Relaxed structures from a DFT study of an O vacancy near the interface of amorphous HfO2 on amorphous InGa3Zn2O8

They can include metastable forms and reference structures, such as a clean host or a free molecule. Learned potentials proposed many of the starting structures, and made any amorphous part.

A reaction's end (Ga30HHf40In10O159Zn20, charge +1), relaxed in r2SCAN:
260
Lattice="11 0 0 0 11 0 0 0 25.96" pbc="T T T"
O 6.258 8.424 0.041
Ga 0.87 4.831 0.162
O 0.611 1.371 0.447
Ga 1.792 9.383 0.549
O 4.199 10.977 0.657
O 4.647 5.762 0.808
Zn 4.707 1.862 0.935
O 0.392 8.167 0.917
O 3.409 8.445 0.91
O 10.263 5.88 0.992
In 9.677 2.533 1.244
O 7.738 10.063 1.295
H 7.793 4.215 1.56
O 1.864 5.517 1.623
Zn 7.293 0.922 1.665
O 7.437 5.137 1.658
In 9.851 9.812 1.772
Zn 6.976 8.345 1.863
O 1.134 10.383 1.976
O 6.16 2.565 2.134
Zn 5.509 4.406 2.067
Ga 4.43 9.797 2.102
Ga 1.375 1.312 2.171
O 3.135 2.047 2.193
Ga 0.608 6.779 2.255
O 8.791 7.772 2.313
O 9.49 0.783 2.48
O 0.568 3.098 2.466
Ga 8.992 5.89 2.532
In 3.522 6.757 2.467
Zn 2.595 3.844 2.742
O 5.761 0.037 2.948
O 5.23 8.092 2.87
O 1.789 7.838 3.156
O 4.208 4.896 3.412
Zn 7.71 2.849 3.506
O 10.627 5.826 3.548
O 3.373 10.16 3.56
Zn 4.072 1.035 3.697
Ga 1.536 9.644 3.751
O 10.332 9.547 3.928
Ga 0.215 4.118 4.001
O 1.182 0.764 4.1
O 8.195 6.066 4.25
In 10.105 0.744 4.528
Ga 6.718 10.679 4.454
O 1.917 4.328 4.634
In 9.002 8.014 4.551
Ga 5.418 7.882 4.745
O 7.066 8.905 4.675
O 8.049 0.917 4.948
O 3.517 6.91 4.905
O 10.173 3.013 5.025
O 6.673 3.536 4.96
O 3.695 2.019 5.246
Ga 3.509 5.061 5.218
Ga 7.249 5.151 5.508
O 1.617 9.282 5.602
O 5.953 6.425 5.697
O 5.854 0.252 5.97
In 1.945 1.241 6.037
Zn 5.143 2.886 6.109
Ga 2.776 8.02 6.164
O 4.596 8.67 6.38
O 9.73 7.895 6.48
O 10.833 0.302 6.559
Zn 0.038 9.285 6.725
Ga 7.476 1.07 6.776
Ga 10.431 3.387 6.819
O 4.171 4.517 6.847
Ga 4.763 10.365 7.13
O 7.957 5.153 7.234
O 1.064 2.658 7.297
O 10.546 5.141 7.294
Zn 5.686 7.159 7.421
O 3.046 10.992 7.394
O 6.343 2.321 7.543
O 9.104 2.28 7.577
Ga 9.121 6.591 7.636
O 2.041 7.415 7.729
O 8.337 10.712 7.773
Ga 9.944 0.594 8.22
O 7.422 7.61 8.24
Zn 0.927 5.864 8.315
O 5.814 10.406 8.614
In 7.709 3.589 8.671
O 0.402 9.809 8.672
Ga 4.23 4.64 8.793
O 4.56 6.626 8.891
Ga 7.462 9.39 8.864
Ga 2.213 10.321 8.911
Zn 1.767 2.654 9.017
O 3.776 2.848 9.138
Zn 5.469 1.533 9.165
O 10.213 6.887 9.22
Ga 2.867 7.371 9.467
O 6.034 4.601 9.597
O 2.378 5.449 9.61
O 3.486 9.161 9.568
O 1.948 0.769 9.961
O 9.915 0.986 10.044
Ga 10.73 8.682 10.035
O 7.183 2.027 10.067
O 8.954 9.311 10.137
In 6.331 6.624 10.213
O 8.875 4.151 10.434
O 6.433 8.815 10.484
O 1.355 7.833 10.61
Ga 9.563 5.862 10.69
Ga 4.88 9.881 10.684
O 4.841 0.702 10.771
O 1.136 3.13 10.757
Ga 8.308 0.916 11.013
Zn 0.5 0.444 11.151
In 3.312 1.985 11.209
O 8.156 6.846 11.201
Ga 1.849 4.785 11.429
Zn 7.205 3.459 11.527
O 3.556 4.014 11.683
O 10.982 5.315 11.696
Ga 7.959 8.791 11.7
O 5.064 6.685 11.872
O 0.095 9.598 11.863
In 10.259 3.14 12.019
O 7.695 10.666 12.211
O 4.53 9.374 12.398
O 8.332 2.098 12.493
Ga 4.732 5.06 12.535
Ga 1.144 8.033 12.505
O 10.958 1.285 12.816
O 2.118 6.315 12.833
O 2.786 0.922 12.918
O 6.255 4.142 12.966
Zn 5.692 8.053 13.201
O 1.29 3.714 13.322
O 10.592 7.399 13.41
O 7.596 8.232 13.395
Zn 10.366 10.403 13.467
Zn 3.454 10.216 13.635
O 9.711 4.189 13.82
Hf 0.254 5.513 13.879
Hf 7.405 0.799 14.081
Hf 1.538 1.927 14.098
O 2.108 8.614 14.07
O 4.312 5.232 14.384
Zn 8.92 7.428 14.544
O 5.712 2.024 14.689
Hf 3.182 6.912 14.717
O 8.921 10.674 14.731
Hf 5.775 4.018 15.032
O 4.918 7.938 14.977
O 0.544 10.823 15.052
O 8.441 2.131 15.337
O 6.12 10.613 15.265
O 1.667 5.653 15.378
O 2.999 2.415 15.496
O 3.307 10.562 15.532
O 7.36 5.06 15.6
O 10.083 5.944 15.625
O 0.345 2.241 15.735
Hf 9.162 4.065 15.824
Hf 9.93 0.853 16.1
Hf 4.592 0.989 16.099
Hf 1.563 9.464 16.147
O 7.948 7.867 16.169
Hf 6.168 8.861 16.421
O 2.692 7.665 16.606
O 10.993 8.113 16.704
O 5.417 3.952 17.017
Hf 1.818 2.999 17.142
O 10.966 4.131 17.085
Hf 0.694 6.215 17.088
O 10.127 10.387 17.493
O 5.939 1.21 17.599
O 5.478 7.186 17.553
O 8.45 4.277 17.738
Hf 9.138 8.496 17.739
Hf 6.862 5.634 17.79
O 9.514 1.844 17.877
O 3.49 1.884 17.885
O 4.946 9.711 17.928
O 7.498 9.709 17.887
O 2.157 10.086 17.893
O 2.192 4.823 18.027
Hf 3.686 8.082 18.424
O 1.037 1.775 18.544
O 8.245 6.85 18.692
Hf 5.271 2.85 18.779
Hf 10.056 3.655 18.915
O 10.76 5.769 18.926
O 1.655 7.51 18.994
Hf 10.073 0.427 19.24
Hf 6.403 10.942 19.194
Hf 2.664 0.504 19.302
O 6.088 4.769 19.418
O 10.137 8.437 19.548
O 3.84 6.459 19.67
O 6.911 2.1 19.777
Hf 1.786 5.618 19.927
O 4.618 0.938 19.987
O 3.252 9.414 20.093
O 8.359 10.812 20.106
O 0.771 10.785 20.174
O 0.736 3.9 20.344
O 8.872 4.538 20.307
O 4.177 3.451 20.414
O 9.862 2.084 20.459
Hf 9.467 6.514 20.452
Hf 0.969 8.773 20.509
O 6.13 9.754 20.914
O 2.348 1.601 21.126
Hf 4.75 5.33 21.151
Hf 7.591 3.263 21.264
O 0.406 6.791 21.29
O 8.045 7.695 21.316
Hf 0.55 2.289 21.54
O 2.67 5.608 21.76
Hf 4.366 9.047 21.842
Hf 8.086 9.645 21.787
O 10.259 9.461 21.933
Hf 4.202 1.998 21.96
O 6.636 4.915 21.985
O 5.292 7.188 21.999
O 2.274 8.442 22.161
O 6.213 2.136 22.484
O 9.129 5.76 22.546
O 4.207 10.958 22.508
O 8.692 2.8 22.912
O 4.23 3.954 22.882
Hf 7.222 6.708 22.933
Hf 1.625 6.771 23.078
O 0.404 0.938 23.243
O 0.472 3.467 23.152
O 7.14 8.745 23.47
O 8.646 10.773 23.464
Hf 10.649 10.15 23.73
Hf 9.66 4.335 23.85
O 3.14 1.712 24.022
O 0.33 8.204 23.994
O 4.244 8.916 24.014
Hf 7.089 2.219 24.382
O 5.731 5.986 24.434
O 0.284 5.796 24.541
O 3.067 6.349 24.472
Hf 3.895 10.868 24.531
O 6.01 0.325 24.686
Hf 1.24 2.149 24.702
Hf 4.114 4.471 24.734
O 8.386 6.712 24.808
O 1.867 10.312 24.945
O 7.987 3.975 24.999
Hf 7.485 10.007 25.108
O 5.404 3.029 25.408
Hf 10.156 7.369 25.389
Hf 4.609 7.485 25.354
O 2.323 3.802 25.468
O 9.581 9.433 25.478
O 10.636 3.502 25.566
Zn 7.117 5.539 25.722
O 8.181 1.27 25.815

A reaction's end (Ga30HHf40In10O159Zn20, charge +1), relaxed in r2SCAN:
260
Lattice="11 0 0 0 11 0 0 0 25.96" pbc="T T T"
O 6.184 8.43 0.028
Ga 0.826 4.838 0.17
O 0.511 1.359 0.462
Ga 1.761 9.402 0.556
O 4.191 10.995 0.656
O 4.447 5.758 0.754
Zn 4.681 1.891 0.921
O 0.42 8.136 0.867
O 3.374 8.461 0.913
O 10.211 5.87 0.97
In 9.607 2.534 1.21
O 7.696 9.951 1.304
Zn 7.258 0.848 1.711
O 1.771 5.483 1.683
O 7.141 5.825 1.708
Zn 7.012 8.03 1.778
In 9.781 9.82 1.801
Zn 5.571 4.59 1.974
O 1.04 10.382 1.988
O 6.068 2.664 2.106
Ga 4.439 9.771 2.072
Ga 1.308 1.312 2.178
O 3.062 2.035 2.151
Ga 0.506 6.806 2.245
O 8.938 7.798 2.368
O 0.438 3.059 2.475
Ga 8.869 5.811 2.494
In 3.441 6.749 2.476
O 9.304 0.819 2.571
Zn 2.618 3.83 2.696
O 5.772 0.055 2.898
O 5.177 8.068 2.86
Zn 7.661 3.285 3.059
O 1.723 7.834 3.165
O 4.199 4.868 3.377
O 10.564 5.838 3.545
O 3.339 10.201 3.5
Zn 4.088 1.052 3.645
Ga 1.518 9.636 3.748
Ga 0.219 4.186 3.918
O 10.362 9.563 3.968
O 1.116 0.821 4.113
O 8.205 6.09 4.29
Ga 6.723 10.628 4.395
In 10.054 0.617 4.596
O 1.885 4.223 4.623
In 9.025 8.005 4.551
Ga 5.424 7.818 4.703
O 7.039 8.855 4.694
O 6.935 3.502 4.878
O 3.452 6.8 4.902
H 9.15 3.28 5.048
O 3.736 2.148 5.138
O 10.119 3.147 5.13
O 8.082 0.592 5.22
Ga 3.515 4.939 5.189
Ga 7.271 5.162 5.527
O 1.634 9.277 5.603
O 5.921 6.374 5.699
O 5.637 0.26 5.759
In 2.01 1.332 5.977
Zn 5.342 2.805 5.951
Ga 2.732 7.939 6.126
O 4.559 8.601 6.332
O 9.733 7.976 6.502
O 10.941 0.403 6.617
O 4.276 4.419 6.79
Zn 0.07 9.352 6.759
Ga 7.213 0.618 6.93
Ga 10.615 3.524 6.98
Ga 4.677 10.311 6.999
O 1.277 2.824 7.243
O 8.059 5.135 7.221
O 10.675 5.304 7.211
O 3.049 0.049 7.377
Zn 5.717 7.206 7.389
O 6.461 2.231 7.475
Ga 9.183 6.616 7.621
O 9.403 2.457 7.811
O 2.068 7.456 7.757
O 8.524 10.678 7.896
O 7.461 7.58 8.243
O 6.066 10.469 8.203
Ga 10.022 0.709 8.269
Zn 0.956 5.943 8.409
In 7.776 3.542 8.644
Ga 4.307 4.622 8.703
O 0.458 9.816 8.702
O 4.598 6.611 8.848
Ga 7.576 9.347 8.876
Ga 2.259 10.332 8.901
Zn 1.833 2.652 9.019
Zn 5.481 1.604 9.11
O 3.837 2.854 9.148
O 10.239 6.893 9.255
O 6.089 4.585 9.509
Ga 2.936 7.379 9.461
O 3.594 9.182 9.492
O 2.421 5.464 9.629
O 1.991 0.777 9.964
O 9.947 0.972 10.131
O 7.191 2.018 10.068
Ga 10.791 8.697 10.066
In 6.362 6.601 10.159
O 9.002 9.267 10.204
O 6.437 8.869 10.406
O 8.881 4.154 10.471
O 4.85 0.632 10.624
O 1.445 7.872 10.614
O 1.147 3.137 10.732
Ga 9.564 5.869 10.719
Ga 4.868 9.834 10.765
Ga 8.307 0.9 11.028
Zn 0.557 0.448 11.18
In 3.385 1.965 11.203
O 8.135 6.84 11.205
Ga 1.875 4.777 11.423
Zn 7.249 3.462 11.541
O 3.576 3.99 11.694
O 0.009 5.323 11.69
Ga 7.951 8.786 11.713
O 5.095 6.686 11.822
O 0.158 9.603 11.881
In 10.283 3.117 12.002
O 7.649 10.655 12.213
O 4.53 9.338 12.45
O 8.346 2.076 12.507
Ga 4.749 5.068 12.512
Ga 1.182 8.027 12.516
O 0.009 1.29 12.844
O 2.142 6.317 12.838
O 2.855 0.924 12.917
O 6.254 4.129 12.956
Zn 5.707 7.993 13.226
O 1.321 3.722 13.309
O 10.606 7.399 13.393
O 7.6 8.219 13.401
Zn 10.402 10.398 13.478
Zn 3.461 10.203 13.687
O 9.733 4.172 13.805
Hf 0.26 5.507 13.867
Hf 7.421 0.792 14.093
Hf 1.598 1.95 14.094
O 2.123 8.61 14.09
O 4.318 5.248 14.356
Zn 8.939 7.437 14.556
O 5.738 2.018 14.69
Hf 3.179 6.904 14.736
O 8.941 10.668 14.727
Hf 5.746 4.008 15.032
O 4.916 7.932 14.986
O 0.546 10.784 15.062
O 8.475 2.126 15.339
O 6.123 10.607 15.274
O 1.66 5.643 15.378
O 3.057 2.458 15.488
O 7.333 5.055 15.579
O 10.069 5.948 15.602
O 3.298 10.581 15.563
O 0.422 2.195 15.742
Hf 9.133 4.078 15.806
Hf 9.958 0.847 16.103
Hf 4.607 0.995 16.11
O 7.941 7.87 16.168
Hf 1.554 9.448 16.174
Hf 6.162 8.859 16.44
O 2.687 7.658 16.621
O 10.98 8.1 16.707
O 5.404 3.943 17.017
Hf 1.829 2.997 17.145
O 10.945 4.114 17.058
Hf 0.671 6.197 17.085
O 10.122 10.38 17.499
O 5.943 1.209 17.611
O 5.465 7.182 17.559
O 8.432 4.272 17.721
Hf 9.125 8.493 17.746
Hf 6.839 5.627 17.798
O 9.516 1.831 17.88
O 3.489 1.872 17.88
O 4.939 9.709 17.943
O 7.489 9.703 17.901
O 2.144 10.078 17.913
O 2.168 4.826 18.025
Hf 3.67 8.083 18.445
O 1.044 1.792 18.553
O 8.22 6.846 18.693
Hf 5.262 2.846 18.794
Hf 10.041 3.646 18.905
O 10.732 5.764 18.912
O 1.634 7.515 19.001
Hf 6.38 10.933 19.212
Hf 10.038 0.414 19.257
Hf 2.648 0.508 19.312
O 6.063 4.768 19.418
O 10.109 8.437 19.553
O 3.819 6.456 19.673
O 6.895 2.101 19.797
Hf 1.756 5.621 19.927
O 4.603 0.94 19.992
O 3.236 9.419 20.105
O 8.327 10.808 20.123
O 0.747 10.787 20.174
O 0.706 3.904 20.346
O 8.845 4.527 20.288
O 4.154 3.448 20.416
O 9.847 2.079 20.459
Hf 9.431 6.505 20.455
Hf 0.942 8.775 20.511
O 6.101 9.743 20.924
O 2.329 1.597 21.137
Hf 4.716 5.327 21.166
Hf 7.577 3.262 21.282
O 0.37 6.789 21.28
O 8.023 7.686 21.336
Hf 0.532 2.291 21.547
O 2.634 5.605 21.751
Hf 8.051 9.636 21.808
Hf 4.336 9.048 21.864
O 10.218 9.477 21.935
Hf 4.178 2.008 21.978
O 6.606 4.91 21.986
O 5.252 7.18 22.026
O 2.241 8.442 22.154
O 6.19 2.144 22.503
O 9.098 5.73 22.529
O 4.201 10.968 22.521
O 8.675 2.787 22.926
O 4.195 3.965 22.88
Hf 7.188 6.688 22.957
Hf 1.585 6.769 23.069
O 0.368 0.942 23.248
O 0.456 3.461 23.164
O 7.096 8.733 23.477
O 8.605 10.771 23.491
Hf 10.608 10.158 23.736
Hf 9.641 4.334 23.852
O 3.108 1.718 24.029
O 0.302 8.215 23.977
O 4.182 8.925 24.021
Hf 7.066 2.206 24.4
O 3.038 6.343 24.421
O 0.259 5.795 24.531
O 5.728 5.967 24.481
Hf 3.874 10.875 24.546
O 6.012 0.32 24.706
Hf 1.205 2.135 24.721
Hf 4.078 4.473 24.747
O 8.375 6.713 24.781
O 7.973 3.967 25.008
O 1.837 10.36 24.968
Hf 7.441 9.956 25.136
Hf 4.56 7.464 25.348
O 5.376 3.02 25.374
Hf 10.139 7.374 25.381
O 2.28 3.798 25.486
O 9.558 9.433 25.488
O 10.604 3.501 25.57
Zn 7.166 5.508 25.79
O 8.145 1.31 25.914

A reaction's end (Ga30HHf40In10O159Zn20, charge +1), relaxed in r2SCAN:
260
Lattice="11 0 0 0 11 0 0 0 25.96" pbc="T T T"
O 6.236 8.425 0.028
Ga 0.896 4.868 0.132
O 0.646 1.372 0.423
Ga 1.795 9.401 0.546
O 4.309 0.018 0.685
O 4.518 5.769 0.754
O 10.294 5.868 0.914
O 0.454 8.147 0.855
O 3.418 8.478 0.911
Zn 4.789 1.908 0.998
In 9.778 2.469 1.093
O 7.738 9.944 1.312
Zn 7.343 0.824 1.662
O 1.834 5.514 1.651
O 7.208 5.844 1.669
Zn 7.073 7.971 1.769
In 9.812 9.8 1.812
O 1.055 10.396 1.962
O 6.311 2.665 2.11
Zn 5.718 4.626 2.052
Ga 4.506 9.781 2.083
Ga 1.408 1.322 2.166
O 3.172 2.057 2.212
H 8.919 3.886 2.217
Ga 0.507 6.778 2.239
O 0.534 3.042 2.442
In 3.464 6.789 2.448
O 9.009 7.738 2.356
O 9.321 0.919 2.482
Ga 8.918 5.647 2.476
Zn 2.662 3.885 2.681
O 5.236 8.094 2.853
O 5.796 0.101 3.009
O 1.692 7.845 3.159
O 4.277 4.925 3.373
O 10.59 5.755 3.517
O 3.356 10.148 3.488
Zn 3.999 0.985 3.748
Ga 1.502 9.656 3.73
Zn 7.075 2.456 3.816
Ga 0.253 4.094 3.97
O 10.265 9.646 3.963
O 1.167 0.76 4.083
O 8.183 5.965 4.256
In 10.066 0.807 4.501
In 9.044 7.913 4.491
Ga 6.714 10.569 4.496
O 1.972 4.309 4.563
Ga 5.406 7.84 4.718
O 7.084 8.82 4.711
O 7.963 0.962 4.936
O 3.486 6.933 4.856
O 10.191 3.002 5.009
O 6.479 3.54 5.179
Ga 3.549 5.083 5.171
O 3.656 1.931 5.322
Ga 7.215 5.142 5.533
O 1.607 9.316 5.59
O 5.879 6.381 5.704
O 5.854 0.186 5.998
In 1.878 1.173 6.059
Ga 2.753 8.029 6.141
Zn 4.953 2.88 6.317
O 9.735 7.86 6.439
O 4.574 8.656 6.371
O 10.78 0.3 6.536
Zn 10.996 9.29 6.685
Ga 7.418 1.057 6.812
Ga 10.398 3.377 6.807
O 4.036 4.553 6.877
Ga 4.734 10.334 7.159
O 1.008 2.614 7.309
O 7.939 5.148 7.253
O 10.534 5.127 7.281
Zn 5.664 7.168 7.419
O 3.021 10.965 7.416
O 6.283 2.279 7.605
O 9.051 2.275 7.557
Ga 9.11 6.585 7.622
O 2.027 7.421 7.711
O 8.312 10.703 7.77
Ga 9.917 0.595 8.211
O 7.408 7.609 8.225
Zn 0.922 5.863 8.28
O 5.789 10.385 8.641
In 7.67 3.584 8.684
O 0.371 9.807 8.652
Ga 4.174 4.663 8.826
O 4.544 6.646 8.902
Ga 7.444 9.378 8.869
Ga 2.18 10.308 8.928
Zn 1.743 2.651 9.013
O 3.746 2.849 9.131
Zn 5.447 1.519 9.219
O 10.2 6.881 9.203
Ga 2.847 7.378 9.456
O 5.996 4.604 9.591
O 2.363 5.454 9.602
O 3.462 9.161 9.583
O 1.921 0.765 9.965
O 9.898 0.988 10.034
Ga 10.708 8.675 10.019
O 7.168 2.03 10.097
O 8.938 9.31 10.133
In 6.319 6.618 10.215
O 8.86 4.146 10.433
O 6.424 8.803 10.495
O 1.332 7.832 10.598
Ga 9.555 5.855 10.678
Ga 4.868 9.869 10.69
O 4.807 0.692 10.8
O 1.135 3.132 10.761
Ga 8.302 0.913 11.021
Zn 0.474 0.436 11.151
In 3.277 1.988 11.211
O 8.151 6.843 11.193
Ga 1.842 4.794 11.431
Zn 7.218 3.458 11.555
O 3.552 4.021 11.665
O 10.971 5.311 11.691
Ga 7.953 8.787 11.703
O 5.064 6.677 11.881
O 0.076 9.594 11.858
In 10.263 3.138 12.027
O 7.687 10.662 12.215
O 4.52 9.359 12.403
O 8.342 2.091 12.504
Ga 4.727 5.052 12.539
Ga 1.133 8.034 12.498
O 10.959 1.283 12.819
O 2.108 6.315 12.819
O 2.784 0.921 12.926
O 6.248 4.135 12.977
Zn 5.692 8.046 13.203
O 1.288 3.712 13.324
O 10.587 7.398 13.407
O 7.596 8.226 13.397
Zn 10.365 10.396 13.473
Zn 3.452 10.216 13.636
O 9.708 4.189 13.821
Hf 0.249 5.513 13.877
Hf 7.406 0.8 14.089
Hf 1.541 1.925 14.107
O 2.102 8.613 14.062
O 4.299 5.229 14.384
Zn 8.919 7.424 14.546
O 5.716 2.024 14.704
Hf 3.18 6.919 14.712
O 8.919 10.671 14.736
Hf 5.761 4.017 15.043
O 4.92 7.932 14.979
O 0.543 10.819 15.048
O 8.448 2.131 15.341
O 6.119 10.611 15.262
O 1.665 5.661 15.369
O 3.008 2.415 15.5
O 3.302 10.561 15.533
O 7.353 5.058 15.599
O 10.08 5.944 15.623
O 0.36 2.229 15.749
Hf 9.154 4.068 15.824
Hf 9.933 0.852 16.102
Hf 4.598 0.979 16.11
O 7.95 7.858 16.172
Hf 1.564 9.466 16.152
Hf 6.173 8.861 16.417
O 2.697 7.672 16.602
O 10.994 8.111 16.7
O 5.413 3.965 17.027
Hf 1.826 2.996 17.149
O 10.97 4.13 17.079
Hf 0.695 6.214 17.082
O 10.137 10.387 17.493
O 5.958 1.224 17.597
O 5.484 7.199 17.561
O 8.451 4.281 17.739
Hf 9.142 8.498 17.737
Hf 6.865 5.642 17.793
O 9.522 1.843 17.878
O 3.503 1.881 17.889
O 4.945 9.733 17.905
O 7.504 9.712 17.878
O 2.151 10.088 17.9
O 2.198 4.827 18.018
Hf 3.693 8.092 18.426
O 1.05 1.78 18.559
O 8.251 6.856 18.696
Hf 5.285 2.855 18.786
Hf 10.064 3.657 18.912
O 10.767 5.774 18.921
O 1.665 7.52 18.988
Hf 10.081 0.426 19.242
Hf 6.415 10.948 19.188
Hf 2.69 0.5 19.309
O 6.095 4.779 19.419
O 10.145 8.447 19.542
O 3.847 6.465 19.667
O 6.925 2.111 19.787
Hf 1.795 5.625 19.918
O 4.644 0.94 19.985
O 3.275 9.432 20.088
O 8.363 10.817 20.102
O 0.782 10.803 20.189
O 0.75 3.901 20.332
O 8.885 4.541 20.304
O 4.197 3.451 20.424
O 9.873 2.086 20.452
Hf 9.474 6.521 20.451
Hf 0.979 8.783 20.499
O 6.137 9.744 20.891
O 2.39 1.589 21.134
Hf 4.758 5.335 21.157
Hf 7.612 3.266 21.27
O 0.417 6.804 21.279
O 8.057 7.696 21.326
Hf 0.585 2.272 21.509
O 2.677 5.602 21.745
Hf 8.082 9.646 21.78
Hf 4.385 9.057 21.857
O 10.252 9.472 21.921
Hf 4.235 2.012 21.98
O 6.651 4.918 21.982
O 5.29 7.187 22.015
O 2.296 8.457 22.137
O 6.245 2.151 22.514
O 9.142 5.755 22.537
O 4.28 10.972 22.533
O 8.73 2.782 22.905
O 4.26 3.971 22.893
Hf 7.226 6.699 22.948
O 0.534 3.451 23.119
Hf 1.65 6.784 23.057
O 0.432 0.935 23.231
O 7.097 8.754 23.442
O 8.645 10.764 23.473
Hf 10.642 10.165 23.712
Hf 9.719 4.325 23.799
O 3.205 1.725 24.02
O 0.373 8.243 23.977
O 4.242 8.931 24.023
Hf 7.133 2.227 24.4
O 3.092 6.345 24.421
O 0.31 5.805 24.48
O 5.78 5.977 24.468
Hf 3.962 10.877 24.562
O 6.111 0.333 24.733
Hf 1.306 2.145 24.671
Hf 4.155 4.479 24.764
O 8.398 6.805 24.776
O 8.053 4.002 24.97
O 1.946 10.38 24.98
Hf 7.494 9.913 25.11
O 5.454 3.028 25.433
Hf 10.196 7.379 25.359
Hf 4.606 7.462 25.354
O 10.695 3.51 25.509
O 2.349 3.812 25.471
O 9.602 9.453 25.48
Zn 7.236 5.53 25.759
O 8.257 1.375 25.902
